Relaxed structures: Cmcm TiSi2(010) on Cmcm SnSe(111)

9 cells of TiSi2(010) on 3 of SnSe(111), with [20-1] along [11-2]; the film is strained by +1.1% and −4.5% in the plane and +1.4% along its normal. The learned potential PET-MAD placed the film on the substrate, for up to three pairs of terminations. DFT then relaxed up to 6 Å on each side of the interface, with the rest of the substrate held and the rest of the film rigid, and the same atoms of each slab alone.

The interface (48 Se, 72 Si, 48 Sn and 36 Ti atoms), relaxed in r2SCAN+rVV10:
204
Lattice="4.4897 6.0574 0 -13.507 6.0574 0 0 0 48" pbc="T T F"
Sn -0.79 0.568 6.708
Sn -8.299 6.626 6.708
Sn -2.3 6.626 6.708
Se -11.467 6.882 6.654
Se -5.468 6.882 6.654
Se 0.531 6.882 6.654
Se -6.885 3.263 7.23
Se -0.886 3.263 7.23
Se -8.395 9.321 7.23
Sn -4.072 3.403 7.337
Sn 1.927 3.403 7.337
Sn -5.581 9.46 7.337
Sn -11.323 6.078 9.355
Sn -5.324 6.078 9.355
Sn 0.675 6.078 9.355
Se -8.486 6.287 9.463
Se -2.487 6.287 9.463
Se 3.512 6.287 9.463
Se -3.987 2.631 10.042
Sn -0.868 2.952 10.011
Se -11.495 8.689 10.042
Se -5.496 8.689 10.042
Sn -8.376 9.009 10.011
Sn -2.377 9.009 10.011
Sn -8.348 5.312 12.393
Sn -2.349 5.312 12.393
Sn 3.65 5.312 12.393
Se -11.348 5.55 12.454
Se -5.349 5.55 12.454
Se 0.65 5.55 12.454
Se -0.84 1.876 13.063
Sn -3.84 2.114 13.124
Se -8.348 7.933 13.063
Se -2.349 7.933 13.063
Sn -11.348 8.172 13.124
Sn -5.349 8.172 13.124
Sn -5.33 4.569 15.299
Sn 0.669 4.569 15.299
Sn -6.839 10.626 15.299
Se -8.329 4.807 15.36
Se -2.33 4.807 15.36
Se -9.838 10.865 15.36
Sn -0.821 1.372 16.03
Se -11.329 7.191 15.969
Se -5.33 7.191 15.969
Se 0.669 7.191 15.969
Sn -8.329 7.429 16.03
Sn -2.33 7.429 16.03
Sn -8.31 3.826 18.205
Sn -2.311 3.826 18.205
Sn -9.819 9.884 18.205
Se -5.311 4.065 18.266
Se 0.688 4.065 18.266
Se -6.82 10.122 18.266
Se -0.802 0.391 18.875
Se -8.31 6.448 18.875
Se -2.311 6.448 18.875
Sn -11.31 6.687 18.936
Sn -5.311 6.687 18.936
Sn 0.688 6.686 18.936
Sn -5.292 3.084 21.111
Sn 0.707 3.084 21.111
Sn -6.801 9.141 21.111
Se -2.292 3.322 21.172
Se -9.8 9.38 21.172
Se -3.801 9.38 21.172
Se -11.291 5.706 21.781
Se -5.292 5.705 21.781
Se 0.707 5.706 21.781
Sn -8.291 5.944 21.842
Sn -2.292 5.944 21.842
Sn 3.707 5.944 21.842
Sn -3.947 8.357 23.791
Sn -10 8.388 23.873
Se -6.717 8.58 23.948
Se -5.205 2.615 24.014
Se 0.781 2.61 24.031
Sn -2.464 2.495 24.409
Se -2.205 5.157 24.51
Se -8.238 4.871 24.603
Sn -11.317 5.128 24.592
Sn 0.557 5.262 24.619
Sn -5.443 5.231 24.651
Se -9.677 10.911 24.867
Se -3.684 7.113 27.301
Sn -1.038 7.513 27.257
Sn -2.55 3.306 27.436
Sn -7.302 6.696 27.414
Sn 0.595 1.363 27.511
Sn -4.019 9.748 27.518
Se -0.095 4.483 27.635
Sn -9.406 10.441 27.595
Se -10.214 7.02 27.711
Se -6.748 9.611 27.695
Se -5.56 4.27 27.76
Se 2.119 6.585 27.788
Ti -10.815 5.365 29.71
Ti 0.28 6.576 29.709
Ti -0.324 3.324 29.846
Ti -3.896 4.031 29.84
Ti -7.214 4.664 29.845
Ti -3.319 7.411 29.803
Ti -10.251 8.639 29.79
Ti 3.607 6.064 29.868
Ti -6.845 8.146 29.918
Si -1.846 5.374 30.32
Si -2.35 2.038 30.446
Si -5.315 6.139 30.376
Si -8.763 6.666 30.365
Si -12.33 7.37 30.416
Si -1.286 8.6 30.384
Si -4.781 9.422 30.438
Si 1.727 4.565 30.456
Si -8.346 10.114 30.461
Si -0.082 5.005 31.916
Si -3.567 5.709 31.933
Si -10.538 7.019 31.94
Si -0.558 1.648 31.985
Si -4.075 2.32 32.013
Si -7.054 6.373 31.966
Si -3.042 9.052 31.967
Si -6.555 9.747 31.985
Si -10.061 10.395 32.029
Ti -2.07 3.674 32.639
Ti 1.922 6.349 32.641
Ti -1.562 7.024 32.643
Ti 1.447 2.977 32.66
Ti -5.552 4.351 32.655
Ti -9.048 5.015 32.674
Ti -12.547 5.702 32.669
Ti -5.049 7.721 32.66
Ti -8.566 8.383 32.665
Si -0.31 3.333 34.625
Si -3.811 4.005 34.627
Si -7.3 4.68 34.63
Si -10.803 5.355 34.632
Si 3.686 6.024 34.632
Si 0.187 6.693 34.624
Si -3.316 7.375 34.628
Si -6.81 8.049 34.623
Si -10.307 8.711 34.626
Si -2.305 1.984 34.658
Si -5.809 2.66 34.657
Si 1.69 4.675 34.657
Si -1.813 5.351 34.655
Si -5.309 6.028 34.654
Si -8.806 6.696 34.664
Si -12.306 7.37 34.67
Si -4.813 9.397 34.668
Si -8.313 10.067 34.661
Ti -0.553 1.65 36.635
Ti -4.054 2.323 36.635
Ti -0.059 5.015 36.635
Ti -3.559 5.688 36.635
Ti -7.059 6.361 36.635
Ti -10.56 7.034 36.635
Ti -3.064 9.053 36.635
Ti -6.565 9.726 36.635
Ti -10.065 10.399 36.635
Si 1.443 2.996 37.288
Si -2.058 3.669 37.288
Si -5.558 4.342 37.288
Si -9.059 5.015 37.288
Si -12.559 5.688 37.288
Si 1.937 6.361 37.288
Si -1.563 7.034 37.288
Si -5.063 7.707 37.288
Si -8.564 8.38 37.288
Si -0.31 3.331 38.878
Si -3.811 4.004 38.878
Si -7.311 4.677 38.878
Si -10.811 5.35 38.878
Si 3.685 6.023 38.878
Si 0.185 6.696 38.878
Si -3.316 7.369 38.878
Si -6.816 8.042 38.878
Si -10.317 8.715 38.878
Ti -2.306 1.984 39.437
Ti -5.807 2.657 39.437
Ti 1.689 4.676 39.437
Ti -1.812 5.35 39.437
Ti -5.312 6.023 39.437
Ti -8.812 6.696 39.437
Ti -12.313 7.369 39.437
Ti -4.817 9.388 39.437
Ti -8.318 10.061 39.437
Si -0.557 1.649 41.466
Si -4.058 2.322 41.466
Si 1.441 2.997 41.493
Si -2.06 3.67 41.493
Si -5.56 4.343 41.493
Si -9.061 5.016 41.493
Si -0.063 5.014 41.466
Si -12.561 5.689 41.493
Si -3.563 5.687 41.466
Si -7.064 6.36 41.466
Si 1.935 6.362 41.493
Si -10.564 7.033 41.466
Si -1.565 7.035 41.493
Si -5.066 7.708 41.493
Si -8.566 8.381 41.493
Si -3.069 9.052 41.466
Si -6.569 9.725 41.466
Si -10.069 10.398 41.466

The strained slab of Cmcm TiSi2(010) alone (72 Si and 36 Ti atoms), relaxed in r2SCAN+rVV10:
108
Lattice="4.4897 6.0574 0 -13.507 6.0574 0 0 0 25.6" pbc="T T F"
Si -1.74 5.861 6.093
Si -8.258 10.568 6.174
Ti -0.677 0.408 6.947
Ti -0.318 3.921 6.945
Ti -3.161 7.818 6.936
Ti -6.824 8.596 6.941
Ti -3.645 4.538 6.957
Ti -7.243 5.182 7.026
Ti -10.831 5.846 6.959
Ti 0.173 7.17 6.972
Ti -10.184 9.245 6.971
Si 1.254 1.854 7.395
Si -2.244 2.461 7.398
Si -5.709 3.179 7.421
Si -5.23 6.548 7.39
Si -8.774 7.192 7.412
Si -4.767 9.878 7.397
Si 1.755 5.182 7.489
Si -0.147 5.551 8.881
Si -3.369 6.181 8.876
Si -6.64 10.251 8.865
Si -9.838 10.871 8.866
Si -0.492 2.158 9.007
Si -3.977 2.817 9.018
Si -7.486 3.515 8.999
Si -7.003 6.851 8.996
Si -10.51 7.553 9.012
Ti 1.517 3.527 9.681
Ti -1.997 4.126 9.746
Ti -5.455 4.853 9.69
Ti -9.035 5.516 9.686
Ti -12.493 6.246 9.746
Ti 1.996 6.842 9.683
Ti -1.501 7.597 9.741
Ti -5.001 8.215 9.682
Ti -8.497 8.829 9.741
Si -0.738 0.468 11.674
Si 1.258 1.825 11.718
Si -2.237 2.487 11.72
Si -5.742 3.168 11.724
Si -0.242 3.842 11.674
Si -3.739 4.512 11.676
Si -7.245 5.185 11.669
Si 1.755 5.184 11.703
Si -10.749 5.858 11.674
Si -1.748 5.86 11.708
Si -5.241 6.528 11.7
Si -8.747 7.2 11.722
Si 0.25 7.202 11.672
Si -3.254 7.879 11.672
Si -6.746 8.548 11.672
Si -10.248 9.224 11.671
Si -4.759 9.898 11.699
Si -8.251 10.567 11.708
Ti -0.491 2.156 13.689
Ti -3.991 2.829 13.689
Ti -7.491 3.502 13.689
Ti 3.504 4.848 13.689
Ti 0.004 5.521 13.689
Ti -3.496 6.194 13.689
Ti -6.997 6.867 13.689
Ti -10.497 7.54 13.689
Ti -6.502 10.232 13.689
Si 1.505 3.502 14.342
Si -1.995 4.175 14.342
Si -5.495 4.848 14.342
Si -8.996 5.521 14.342
Si -12.496 6.194 14.342
Si 2 6.867 14.342
Si -1.5 7.54 14.342
Si -5.001 8.213 14.342
Si -8.501 8.886 14.342
Si -0.742 0.471 15.932
Si -0.247 3.836 15.932
Si -3.748 4.509 15.932
Si -7.248 5.182 15.932
Si -10.749 5.856 15.932
Si 0.247 7.202 15.932
Si -3.253 7.875 15.932
Si -6.754 8.548 15.932
Si -10.254 9.221 15.932
Ti 1.257 1.817 16.491
Ti -2.244 2.49 16.491
Ti -5.744 3.163 16.491
Ti 1.752 5.182 16.491
Ti -1.749 5.855 16.491
Ti -5.249 6.528 16.491
Ti -8.75 7.201 16.491
Ti -4.755 9.894 16.491
Ti -8.255 10.567 16.491
Si -0.495 2.155 18.52
Si -3.995 2.828 18.52
Si -7.496 3.501 18.52
Si 1.503 3.502 18.547
Si -1.997 4.175 18.547
Si -5.497 4.848 18.547
Si 3.5 4.847 18.52
Si -8.998 5.522 18.547
Si 0 5.52 18.52
Si -12.498 6.195 18.547
Si -3.501 6.193 18.52
Si -7.001 6.866 18.52
Si 1.998 6.868 18.547
Si -10.501 7.539 18.52
Si -1.502 7.541 18.547
Si -5.003 8.214 18.547
Si -8.503 8.887 18.547
Si -6.506 10.231 18.52

The interface (48 Se, 72 Si, 48 Sn and 36 Ti atoms), relaxed in r2SCAN+rVV10:
204
Lattice="4.4897 6.0574 0 -13.507 6.0574 0 0 0 50.4" pbc="T T F"
Se -11.467 6.882 7.614
Se -5.468 6.882 7.614
Se 0.531 6.882 7.614
Sn -0.79 0.568 7.668
Sn -8.299 6.626 7.668
Sn -2.3 6.626 7.668
Se -6.885 3.263 8.19
Se -0.886 3.263 8.19
Se -8.395 9.321 8.19
Sn -4.072 3.403 8.297
Sn 1.927 3.403 8.297
Sn -5.581 9.46 8.297
Sn -11.323 6.078 10.316
Sn -5.324 6.078 10.316
Sn 0.675 6.078 10.316
Se -8.486 6.287 10.423
Se -2.487 6.287 10.423
Se 3.512 6.287 10.423
Se -3.987 2.631 11.003
Sn -0.868 2.952 10.972
Se -11.495 8.689 11.003
Se -5.496 8.689 11.003
Sn -8.376 9.009 10.972
Sn -2.377 9.009 10.972
Sn -8.348 5.312 13.353
Sn -2.349 5.312 13.353
Sn 3.65 5.312 13.353
Se -11.348 5.55 13.414
Se -5.349 5.55 13.414
Se 0.65 5.55 13.414
Se -0.84 1.876 14.023
Se -8.348 7.933 14.023
Se -2.349 7.933 14.023
Sn -3.84 2.114 14.084
Sn -11.348 8.172 14.084
Sn -5.349 8.172 14.084
Sn -5.33 4.569 16.259
Sn 0.669 4.569 16.259
Se -8.329 4.807 16.32
Se -2.33 4.807 16.32
Sn -6.839 10.626 16.259
Se -9.838 10.865 16.32
Se -11.329 7.191 16.929
Se -5.33 7.191 16.929
Se 0.669 7.191 16.929
Sn -0.821 1.372 16.99
Sn -8.329 7.429 16.99
Sn -2.33 7.429 16.99
Sn -8.31 3.826 19.165
Sn -2.311 3.826 19.165
Se -5.311 4.065 19.226
Se 0.688 4.065 19.226
Sn -9.819 9.884 19.165
Se -6.82 10.122 19.226
Se -0.802 0.391 19.835
Se -8.31 6.448 19.835
Se -2.311 6.448 19.835
Sn -11.31 6.687 19.896
Sn -5.311 6.687 19.896
Sn 0.688 6.686 19.896
Sn -5.292 3.084 22.071
Sn 0.707 3.084 22.071
Se -2.292 3.322 22.132
Sn -6.801 9.141 22.071
Se -9.8 9.38 22.132
Se -3.801 9.38 22.132
Se -11.291 5.706 22.741
Se -5.292 5.705 22.741
Se 0.707 5.706 22.741
Sn -8.291 5.944 22.802
Sn -2.292 5.944 22.802
Sn 3.707 5.944 22.802
Sn -2.07 2.394 24.903
Sn -9.575 8.445 24.915
Se -5.303 2.644 25.021
Se 0.682 2.69 25.02
Sn -3.564 8.425 25.039
Se -6.834 8.686 25.028
Se -2.297 5.027 25.518
Se 3.709 5.004 25.533
Sn -11.256 5.276 25.576
Sn -5.25 5.28 25.604
Sn 0.851 5.391 25.589
Se -8.317 4.964 25.722
Sn 0.904 1.499 28.108
Se -1.927 2 28.053
Se 0.991 4.358 28.282
Sn -2.141 4.692 28.264
Se -3.38 7.771 28.266
Se -9.581 7.997 28.258
Sn -7.893 4.312 28.623
Se -4.796 4.289 28.649
Sn -6.83 7.278 28.555
Sn -0.486 7.487 28.563
Sn -9.78 10.862 28.69
Se -6.543 10.194 29.187
Si -2.42 2.182 30.498
Si -9.012 7.123 30.499
Si 1.499 5.037 30.585
Si 1.056 1.581 30.77
Si -1.85 5.651 30.801
Si -5.416 6.343 30.904
Si -5.911 3.042 31
Si -4.925 9.745 30.968
Si -8.433 10.363 31.17
Ti -3.878 4.324 31.379
Ti 3.569 6.323 31.445
Ti -3.415 7.675 31.361
Ti -6.913 8.365 31.402
Ti -0.41 3.595 31.474
Ti -7.471 5.069 31.451
Ti -10.912 5.686 31.531
Ti 0.05 7.047 31.457
Ti -10.47 9.021 31.458
Si -0.667 1.957 33.443
Si -4.151 2.652 33.421
Si 1.322 3.319 33.417
Si -2.15 3.974 33.391
Si -5.663 4.669 33.384
Si 3.319 4.665 33.446
Si -0.174 5.332 33.43
Si -9.181 5.364 33.432
Si -12.671 6.021 33.446
Si -3.657 6.006 33.399
Si -7.184 6.686 33.438
Si 1.821 6.681 33.394
Si -1.676 7.366 33.395
Si -5.172 8.016 33.388
Si -8.677 8.69 33.423
Si -3.189 9.378 33.402
Si -10.676 7.378 33.468
Si -6.671 10.056 33.467
Ti -2.421 2.304 35.443
Ti -5.922 2.988 35.416
Ti 1.573 5.004 35.45
Ti -1.929 5.676 35.424
Ti -5.42 6.348 35.409
Ti -4.919 9.704 35.43
Ti -8.43 10.382 35.44
Ti 1.083 1.64 35.456
Ti -8.92 7.027 35.46
Si -0.42 3.656 36.066
Si -3.921 4.329 36.066
Si -7.421 5.002 36.066
Si -10.922 5.675 36.066
Si 3.575 6.348 36.066
Si 0.074 7.021 36.066
Si -3.426 7.694 36.066
Si -6.927 8.367 36.066
Si -10.427 9.04 36.066
Si 1.329 3.317 37.637
Si -2.171 3.99 37.637
Si -5.671 4.663 37.637
Si -9.172 5.337 37.637
Si -12.672 6.01 37.637
Si 1.824 6.683 37.637
Si -1.676 7.356 37.637
Si -5.177 8.029 37.637
Si -8.677 8.702 37.637
Ti -0.668 1.971 38.244
Ti -4.168 2.643 38.244
Ti 3.327 4.663 38.244
Ti -0.173 5.336 38.244
Ti -3.673 6.009 38.244
Ti -7.174 6.682 38.244
Ti -10.674 7.355 38.244
Ti -3.179 9.374 38.244
Ti -6.679 10.047 38.244
Si 1.085 1.639 40.231
Si -2.415 2.312 40.231
Si -5.916 2.985 40.231
Si 1.58 5.005 40.231
Si -1.921 5.678 40.231
Si -5.421 6.351 40.231
Si -8.921 7.024 40.231
Si -4.926 9.716 40.231
Si -8.427 10.389 40.231
Si -0.416 3.656 40.28
Si -3.917 4.329 40.28
Si -7.417 5.002 40.28
Si -10.918 5.676 40.28
Si 3.579 6.348 40.28
Si 0.078 7.022 40.28
Si -3.422 7.695 40.28
Si -6.923 8.368 40.28
Si -10.423 9.041 40.28
Ti 1.333 3.319 42.224
Ti -2.168 3.993 42.224
Ti -5.668 4.665 42.224
Ti -9.168 5.339 42.224
Ti -12.669 6.012 42.224
Ti 1.827 6.685 42.224
Ti -1.673 7.358 42.224
Ti -5.173 8.031 42.224
Ti -8.674 8.704 42.224
Si -0.664 1.973 42.867
Si -4.165 2.646 42.867
Si 3.331 4.665 42.867
Si -0.17 5.338 42.867
Si -3.67 6.011 42.867
Si -7.171 6.684 42.867
Si -10.671 7.357 42.867
Si -3.175 9.376 42.867
Si -6.676 10.049 42.867

The strained slab of Cmcm TiSi2(010) alone (72 Si and 36 Ti atoms), relaxed in r2SCAN+rVV10:
108
Lattice="4.4897 6.0574 0 -13.507 6.0574 0 0 0 25.6" pbc="T T F"
Si 1.143 1.68 6.893
Si -2.358 2.353 6.893
Si -5.858 3.026 6.893
Si 1.637 5.045 6.893
Si -1.863 5.718 6.893
Si -5.363 6.391 6.893
Si -8.864 7.064 6.893
Si -4.869 9.757 6.893
Si -8.369 10.43 6.893
Ti -0.36 3.699 7.4
Ti -3.861 4.372 7.4
Ti -7.361 5.045 7.4
Ti -10.861 5.718 7.4
Ti 3.635 6.391 7.4
Ti 0.134 7.064 7.4
Ti -3.366 7.737 7.4
Ti -6.866 8.411 7.4
Ti -10.367 9.084 7.4
Si -0.608 2.017 9.394
Si -4.108 2.69 9.394
Si 1.39 3.363 9.36
Si -2.11 4.036 9.36
Si -5.61 4.709 9.36
Si 3.387 4.709 9.394
Si -9.112 5.382 9.36
Si -0.113 5.382 9.394
Si -12.612 6.055 9.36
Si -3.614 6.055 9.394
Si -7.114 6.729 9.394
Si 1.885 6.728 9.36
Si -10.614 7.401 9.394
Si -1.616 7.401 9.36
Si -5.116 8.074 9.36
Si -8.616 8.748 9.36
Si -3.119 9.42 9.394
Si -6.62 10.093 9.394
Ti 1.142 1.681 11.38
Ti -2.358 2.353 11.38
Ti -5.859 3.027 11.38
Ti 1.637 5.046 11.38
Ti -1.864 5.719 11.38
Ti -5.364 6.392 11.38
Ti -8.865 7.065 11.38
Ti -4.87 9.757 11.38
Ti -8.37 10.43 11.38
Si -0.361 3.7 12.02
Si -3.861 4.373 12.02
Si -7.362 5.046 12.02
Si -10.862 5.719 12.02
Si 3.634 6.392 12.02
Si 0.134 7.065 12.02
Si -3.367 7.738 12.02
Si -6.867 8.411 12.02
Si -10.367 9.084 12.02
Si 1.389 3.361 13.591
Si -2.112 4.034 13.591
Si -5.612 4.707 13.591
Si -9.112 5.38 13.591
Si -12.613 6.053 13.591
Si 1.883 6.727 13.591
Si -1.617 7.399 13.591
Si -5.117 8.073 13.591
Si -8.618 8.746 13.591
Ti -0.608 2.014 14.197
Ti -4.109 2.687 14.197
Ti 3.387 4.707 14.197
Ti -0.114 5.38 14.197
Ti -3.614 6.053 14.197
Ti -7.114 6.726 14.197
Ti -10.615 7.399 14.197
Ti -3.119 9.418 14.197
Ti -6.62 10.091 14.197
Si 1.145 1.683 16.184
Si -2.356 2.356 16.184
Si -5.856 3.029 16.184
Si -0.357 3.7 16.233
Si -3.857 4.373 16.233
Si -7.358 5.046 16.233
Si 1.639 5.048 16.184
Si -10.858 5.719 16.233
Si -1.861 5.721 16.184
Si -5.362 6.395 16.184
Si 3.638 6.392 16.233
Si -8.862 7.068 16.184
Si 0.138 7.066 16.233
Si -3.363 7.739 16.233
Si -6.863 8.412 16.233
Si -10.363 9.085 16.233
Si -4.867 9.76 16.184
Si -8.367 10.433 16.184
Ti 1.392 3.363 18.178
Ti -2.108 4.036 18.178
Ti -5.609 4.709 18.178
Ti -9.109 5.383 18.178
Ti -12.609 6.056 18.178
Ti 1.887 6.729 18.178
Ti -1.613 7.402 18.178
Ti -5.114 8.075 18.178
Ti -8.614 8.748 18.178
Si -0.605 2.017 18.82
Si -4.105 2.69 18.82
Si 3.39 4.709 18.82
Si -0.11 5.382 18.82
Si -3.611 6.055 18.82
Si -7.111 6.728 18.82
Si -10.611 7.401 18.82
Si -3.116 9.42 18.82
Si -6.616 10.093 18.82

The interface (48 Se, 72 Si, 48 Sn and 36 Ti atoms), relaxed in r2SCAN+rVV10:
204
Lattice="4.4897 6.0574 0 -13.507 6.0574 0 0 0 50.4" pbc="T T F"
Sn -0.79 0.568 7.719
Sn -8.299 6.626 7.719
Sn -2.3 6.626 7.719
Se -11.467 6.882 7.665
Se -5.468 6.882 7.665
Se 0.531 6.882 7.665
Se -6.885 3.263 8.241
Se -0.886 3.263 8.241
Se -8.395 9.321 8.241
Sn -4.072 3.403 8.348
Sn 1.927 3.403 8.348
Sn -5.581 9.46 8.348
Sn -11.323 6.078 10.367
Sn -5.324 6.078 10.367
Sn 0.675 6.078 10.367
Se -8.486 6.287 10.474
Se -2.487 6.287 10.474
Se 3.512 6.287 10.474
Sn -0.868 2.952 11.023
Sn -8.376 9.009 11.023
Sn -2.377 9.009 11.023
Se -3.987 2.631 11.053
Se -11.495 8.689 11.053
Se -5.496 8.689 11.053
Sn -8.348 5.312 13.404
Sn -2.349 5.312 13.404
Sn 3.65 5.312 13.404
Se -11.348 5.55 13.465
Se -5.349 5.55 13.465
Se 0.65 5.55 13.465
Se -0.84 1.876 14.074
Sn -3.84 2.114 14.135
Se -8.348 7.933 14.074
Se -2.349 7.933 14.074
Sn -11.348 8.172 14.135
Sn -5.349 8.172 14.135
Sn -5.33 4.569 16.31
Sn 0.669 4.569 16.31
Sn -6.839 10.626 16.31
Se -8.329 4.807 16.371
Se -2.33 4.807 16.371
Se -9.838 10.865 16.371
Sn -0.821 1.372 17.041
Se -11.329 7.191 16.98
Se -5.33 7.191 16.98
Se 0.669 7.191 16.98
Sn -8.329 7.429 17.041
Sn -2.33 7.429 17.041
Sn -8.31 3.826 19.216
Sn -2.311 3.826 19.216
Sn -9.819 9.884 19.216
Se -5.311 4.065 19.277
Se 0.688 4.065 19.277
Se -6.82 10.122 19.277
Se -0.802 0.391 19.886
Se -8.31 6.448 19.886
Se -2.311 6.448 19.886
Sn -11.31 6.687 19.947
Sn -5.311 6.687 19.947
Sn 0.688 6.686 19.947
Sn -5.292 3.084 22.122
Sn 0.707 3.084 22.122
Sn -6.801 9.141 22.122
Se -2.292 3.322 22.183
Se -9.8 9.38 22.183
Se -3.801 9.38 22.183
Se -11.291 5.706 22.792
Se -5.292 5.705 22.792
Se 0.707 5.706 22.792
Sn -8.291 5.944 22.853
Sn -2.292 5.944 22.853
Sn 3.707 5.944 22.853
Sn -2.282 2.3 25.117
Se 0.837 2.605 25.124
Sn -3.813 8.361 25.12
Se -6.665 8.684 25.14
Se -5.157 2.622 25.185
Sn -9.813 8.374 25.201
Se -2.153 5.004 25.591
Sn 0.655 5.24 25.613
Sn -11.359 5.275 25.577
Sn -5.357 5.283 25.577
Se -9.677 11.071 25.633
Se -8.166 4.989 25.666
Se -2.196 1.925 27.921
Se -3.607 7.878 27.91
Se -9.609 8.026 28.048
Sn -6.885 7.489 28.233
Sn -0.857 7.687 28.194
Sn 0.468 1.655 28.451
Sn -2.223 4.543 28.523
Sn -8.143 4.403 28.576
Sn -9.814 10.649 28.572
Se -5.007 4.41 28.725
Se 0.885 4.44 28.668
Se -6.449 10.165 28.892
Si -5.159 4.697 31.123
Si 0.392 5.359 31.075
Si -6.693 6.774 31.06
Si -1.127 7.342 31.082
Si -0.193 1.945 31.153
Si -6.206 10.101 31.239
Si -7.197 3.319 31.28
Si -1.704 4.011 31.282
Si -3.163 6.063 31.341
Si -10.191 7.363 31.286
Si -3.659 2.611 31.405
Si -8.688 5.393 31.434
Si 2.292 6.69 31.448
Si -4.645 8.015 31.422
Si -9.639 10.668 31.359
Si 1.906 3.268 31.461
Si -12.179 6.052 31.464
Si -8.244 8.685 31.493
Ti 0.086 3.67 33.256
Ti -3.432 4.363 33.312
Ti -6.922 5.037 33.286
Ti -2.906 7.706 33.35
Ti -6.426 8.386 33.312
Ti -0.417 0.316 33.363
Ti -10.435 5.698 33.4
Ti 0.554 7.066 33.417
Ti -9.925 9.048 33.46
Si -5.422 3.028 33.928
Si -1.417 5.679 33.938
Si -4.922 6.379 33.944
Si -1.922 2.34 33.963
Si 2.066 5.026 33.952
Si -8.42 7.035 33.961
Si -11.932 7.722 33.973
Si -4.426 9.736 33.957
Si -7.932 10.406 33.997
Si -0.169 2.001 35.548
Si -3.676 2.677 35.52
Si -7.164 3.34 35.523
Si 0.321 5.361 35.533
Si -3.172 6.028 35.517
Si -6.673 6.699 35.535
Si -10.174 7.379 35.554
Si -6.174 10.066 35.557
Si -9.689 10.751 35.558
Ti 1.828 3.341 36.171
Ti -1.672 4.014 36.171
Ti -5.173 4.687 36.171
Ti -8.673 5.36 36.171
Ti -12.173 6.033 36.171
Ti 2.323 6.706 36.171
Ti -1.177 7.379 36.171
Ti -4.678 8.052 36.171
Ti -8.178 8.725 36.171
Si -0.415 0.312 38.157
Si -1.919 2.333 38.174
Si -5.42 3.006 38.174
Si 0.08 3.677 38.157
Si -3.421 4.35 38.157
Si -6.921 5.023 38.157
Si 2.076 5.025 38.174
Si -10.422 5.696 38.157
Si -1.425 5.698 38.174
Si -4.925 6.371 38.174
Si -8.425 7.044 38.174
Si 0.574 7.043 38.157
Si -11.926 7.717 38.174
Si -2.926 7.716 38.157
Si -6.427 8.389 38.157
Si -9.927 9.062 38.157
Si -4.43 9.736 38.174
Si -7.931 10.409 38.174
Ti -0.17 1.993 40.126
Ti -3.67 2.666 40.126
Ti -7.171 3.339 40.126
Ti 0.325 5.358 40.126
Ti -3.176 6.031 40.126
Ti -6.676 6.704 40.126
Ti -10.176 7.377 40.126
Ti -6.181 10.069 40.126
Ti -9.682 10.742 40.126
Si 1.827 3.339 40.845
Si -1.674 4.012 40.845
Si -5.174 4.685 40.845
Si -8.675 5.358 40.845
Si -12.175 6.031 40.845
Si 2.321 6.704 40.845
Si -1.179 7.377 40.845
Si -4.68 8.05 40.845
Si -8.18 8.723 40.845
Si -0.421 0.31 42.555
Si 0.074 3.675 42.555
Si -3.426 4.348 42.555
Si -6.927 5.021 42.555
Si -10.427 5.694 42.555
Si 0.569 7.04 42.555
Si -2.932 7.713 42.555
Si -6.432 8.386 42.555
Si -9.932 9.059 42.555
Ti -1.923 2.329 42.806
Ti -5.424 3.002 42.806
Ti 2.072 5.021 42.806
Ti -1.429 5.694 42.806
Ti -4.929 6.367 42.806
Ti -8.429 7.04 42.806
Ti -11.93 7.713 42.806
Ti -4.434 9.732 42.806
Ti -7.935 10.405 42.806
